Relaxed structures: R-3m Ba2PCl(10-14) on P63/mmc BaAgSb(10-10)

1 cell of Ba2PCl(10-14) on 1 of BaAgSb(10-10), with [1-210] along [1-210]; the film is strained by +4.3% and +0.4% in the plane and −0.7% along its normal. The learned potential PET-MAD placed the film on the substrate, for up to three pairs of terminations. DFT then relaxed up to 6 Å on each side of the interface, with the rest of the substrate held and the rest of the film rigid, and the same atoms of each slab alone.

The interface (12 Ag, 26 Ba, 7 Cl, 7 P and 12 Sb atoms), relaxed in r2SCAN+rVV10:
64
Lattice="4.8441 0 0 0 9.2083 0 0 0 61.44" pbc="T T F"
Ag 2.424 6.901 6.864
Sb 0.003 6.899 7.927
Ba 2.423 4.609 9.415
Ba 2.426 9.203 9.413
Sb 0.003 2.301 10.666
Ag 0.001 6.907 10.728
Ag 2.427 2.301 12.149
Sb 2.422 6.906 12.128
Ba 0 0 13.532
Ba 0 4.604 13.532
Sb 2.422 2.302 14.931
Ag 2.422 6.906 14.931
Ag 0 2.302 16.329
Sb 0 6.906 16.329
Ba 2.422 0 17.727
Ba 2.422 4.604 17.727
Sb 0 2.302 19.126
Ag 0 6.906 19.126
Ag 2.422 2.302 20.524
Sb 2.422 6.906 20.524
Ba 0 0 21.923
Ba 0 4.604 21.923
Sb 2.422 2.302 23.321
Ag 2.422 6.906 23.321
Ag 0 2.302 24.719
Sb 0 6.906 24.719
Ba 2.422 0 26.118
Ba 2.422 4.604 26.118
Sb 0.001 2.302 27.499
Ag 0.001 6.907 27.537
Ag 2.424 2.296 28.9
Sb 2.423 6.904 29.007
Ba 0.001 4.549 30.248
Ba 0.001 0.055 30.254
Sb 2.423 2.288 31.688
Ag 0.001 2.34 33.012
Ba 2.429 0.375 34.985
Cl 0.02 7.09 35.074
Ba 2.429 4.497 35.198
P 0.008 2.342 35.441
Cl 2.437 0.166 38.328
Ba 0.011 2.673 38.411
P 2.435 4.806 38.353
Ba 0.014 6.936 38.398
Ba 2.438 5.05 41.519
Cl 0.014 2.542 41.602
P 0.013 7.149 41.6
Ba 2.436 0.04 41.678
P 2.436 0.301 44.84
Cl 2.436 4.903 44.842
Ba 0.016 7.411 44.758
Ba 0.013 2.401 44.918
Ba 2.438 0.563 47.998
P 0.013 2.661 48.079
Cl 0.014 7.263 48.081
Ba 2.436 4.761 48.157
Ba 0.017 2.883 51.244
P 2.433 4.996 51.327
Cl 2.437 0.394 51.354
Ba 0.008 7.103 51.388
Ba 2.434 5.194 54.433
Cl 0.022 2.633 54.499
P 0.009 7.354 54.481
Ba 2.434 0.113 54.559

The strained slab of R-3m Ba2PCl(10-14) alone (14 Ba, 7 Cl and 7 P atoms), relaxed in r2SCAN+rVV10:
28
Lattice="4.8441 0 0 0 9.2083 0 0 0 33.6" pbc="T T F"
Ba 2.443 0.414 7.099
Cl 0.019 7.138 7.14
P 0.02 2.398 7.177
Ba 2.442 4.56 7.2
Cl 2.443 0.179 10.292
Ba 0.021 2.668 10.273
P 2.443 4.796 10.318
Ba 0.021 6.912 10.384
Ba 2.445 5.015 13.478
Ba 2.443 0.005 13.637
Cl 0.021 2.507 13.561
P 0.021 7.114 13.559
Ba 0.023 7.376 16.718
P 2.443 0.266 16.799
Cl 2.443 4.868 16.801
Ba 0.021 2.365 16.877
Ba 2.445 0.528 19.957
P 0.021 2.626 20.038
Cl 0.021 7.228 20.04
Ba 2.443 4.726 20.116
Ba 0.024 2.848 23.203
Cl 2.444 0.359 23.313
P 2.44 4.96 23.287
Ba 0.016 7.068 23.348
Ba 2.441 5.159 26.392
P 0.017 7.319 26.44
Ba 2.441 0.078 26.518
Cl 0.029 2.598 26.458
